Relaxed structures: MgS0.5625Se0.4375/Cd0.5Mg0.5Se0.875Te0.125 on InP(110)

Each layer is strained to the substrate's lattice, and an alloy is one quasirandom cell.

Bulk Cd0.5Mg0.5Se0.875Te0.125, strained in its (110) plane (8 Cd, 8 Mg, 14 Se and 2 Te atoms), relaxed in r2SCAN+rVV10:
32
Lattice="8.3226 0 0 0 11.77 0 0 0 8.8944" pbc="T T T"
Cd 8.228 0.097 1.113
Se 2.076 4.416 1.137
Cd 4.182 5.993 1.128
Cd 8.31 6 1.122
Se 6.21 10.153 1.119
Se 6.255 4.363 1.177
Te 2.105 10.198 1.189
Mg 4.293 0.025 1.254
Cd 2.077 2.957 3.344
Mg 6.243 2.997 3.347
Mg 6.242 8.88 3.349
Se 4.237 1.432 3.364
Se 8.249 1.446 3.399
Se 4.203 7.338 3.419
Se 8.281 7.383 3.358
Mg 2.081 8.719 3.487
Mg 4.203 11.683 5.417
Mg 8.314 0.022 5.542
Se 2.1 4.445 5.537
Se 6.175 4.382 5.484
Mg 4.165 5.913 5.548
Cd 8.268 5.938 5.549
Se 6.284 10.225 5.54
Se 2.067 10.301 5.475
Se 8.297 1.402 7.711
Se 4.248 7.285 7.708
Cd 2.119 8.836 7.669
Te 4.16 1.326 7.761
Cd 2.011 3.056 7.779
Cd 6.282 3.085 7.767
Se 8.26 7.362 7.761
Mg 6.228 8.891 7.756

A superlattice of the two layers (16 Cd, 48 Mg, 18 S, 42 Se and 4 Te atoms), relaxed in r2SCAN:
128
Lattice="8.3226 0 0 0 11.77 0 0 0 33.8502" pbc="T T T"
S 6.256 4.479 1.035
Mg 4.164 5.815 0.996
Mg 8.32 5.837 1.047
Se 6.261 10.249 0.988
Mg 0.06 11.726 1.011
S 2.067 4.492 1.061
S 2.057 10.282 1.076
Mg 4.1 11.625 1.213
S 0.019 1.518 2.915
Mg 6.243 2.854 2.887
S 4.139 7.319 2.948
Mg 2.073 8.707 2.95
S 4.143 1.521 3.019
Mg 2.078 2.921 2.967
S 0.019 7.316 3.007
Mg 6.245 8.644 2.985
Mg 0 0.052 4.898
Mg 0.069 5.808 4.946
Mg 4.092 5.835 4.907
Se 6.225 10.328 4.945
Mg 4.16 0.11 5.035
S 2.093 4.381 4.966
Se 6.23 4.388 4.953
Se 2.097 10.334 4.956
Se 0.019 1.515 7.008
Mg 2.141 2.993 7.01
Se 0.021 7.317 7.022
Se 4.14 7.316 7.006
Mg 6.242 8.8 7.001
S 4.139 1.518 7.061
Mg 6.179 2.928 7.062
Mg 2.081 8.862 7.05
Mg 4.092 0.018 9.036
S 2.09 4.401 9.039
S 6.233 4.395 9.035
S 2.092 10.317 9.022
Mg 0 5.762 9.066
Mg 4.162 5.778 9.068
Se 6.23 10.316 9.061
Mg 0.069 11.739 9.063
Mg 6.241 2.836 10.939
Mg 2.085 8.731 10.915
S 0.023 1.511 10.984
S 4.139 1.512 11.001
Mg 2.083 2.911 11.006
S 0.024 7.311 10.99
S 4.138 7.319 10.989
Mg 6.239 8.663 11.039
Mg 0.064 5.81 12.949
Mg 4.099 5.83 12.945
Se 2.094 10.335 12.929
Mg 8.318 0.041 12.959
Mg 4.165 0.095 13.022
S 2.094 4.389 12.989
Se 6.231 4.4 12.97
Se 6.228 10.326 13.02
S 4.17 1.53 15.038
Se 8.319 1.568 15.018
Mg 2.155 2.962 15.011
Se 4.18 7.334 15.017
Se 8.3 7.349 14.989
Mg 2.082 8.777 14.95
Mg 6.173 2.953 15.075
Mg 6.236 8.86 15.114
Mg 4.271 0.22 17.113
Se 2.098 4.32 17.185
Cd 8.318 5.901 17.204
Te 2.156 10.277 17.232
Se 6.164 10.283 17.244
Cd 8.253 0.134 17.251
Se 6.229 4.289 17.263
Cd 4.169 5.946 17.279
Se 4.242 1.426 19.377
Se 8.285 7.411 19.375
Mg 6.228 8.908 19.421
Se 8.254 1.47 19.549
Cd 2.095 2.963 19.464
Mg 6.236 2.998 19.471
Se 4.191 7.368 19.515
Mg 2.082 8.78 19.523
Mg 4.188 11.688 21.44
Se 6.188 4.423 21.579
Se 2.115 4.493 21.625
Cd 8.281 5.994 21.604
Se 6.266 10.23 21.622
Se 2.054 10.306 21.555
Mg 8.296 0.013 21.655
Mg 4.185 5.955 21.651
Te 4.161 1.321 23.808
Se 8.298 1.414 23.808
Cd 2.019 3.066 23.849
Se 4.248 7.313 23.814
Se 8.249 7.392 23.842
Cd 2.115 8.858 23.767
Mg 6.218 8.924 23.849
Cd 6.276 3.095 23.856
Cd 8.237 0.115 26.109
Se 2.074 4.422 26.114
Cd 4.179 6 26.121
Cd 8.311 6.014 26.097
Se 6.213 10.175 26.104
Mg 4.302 0.048 26.223
Se 6.255 4.371 26.171
Te 2.117 10.219 26.193
Se 4.244 1.444 28.342
Cd 2.081 2.974 28.335
Mg 6.248 3.016 28.35
Se 8.286 7.403 28.341
Mg 6.236 8.881 28.318
Se 8.25 1.462 28.401
Se 4.196 7.354 28.411
Mg 2.081 8.746 28.497
Mg 4.181 11.692 30.393
Mg 8.3 0.023 30.527
Se 6.191 4.404 30.493
Se 2.115 4.476 30.522
Mg 4.182 5.947 30.548
Se 6.266 10.231 30.499
Se 2.055 10.293 30.519
Cd 8.286 5.982 30.552
Te 4.145 1.334 32.746
Se 0.01 1.366 32.716
Se 4.21 7.287 32.731
Mg 6.225 8.861 32.684
Cd 2.01 3.09 32.767
Cd 6.306 3.056 32.765
Se 8.275 7.342 32.815
Cd 2.102 8.892 32.773
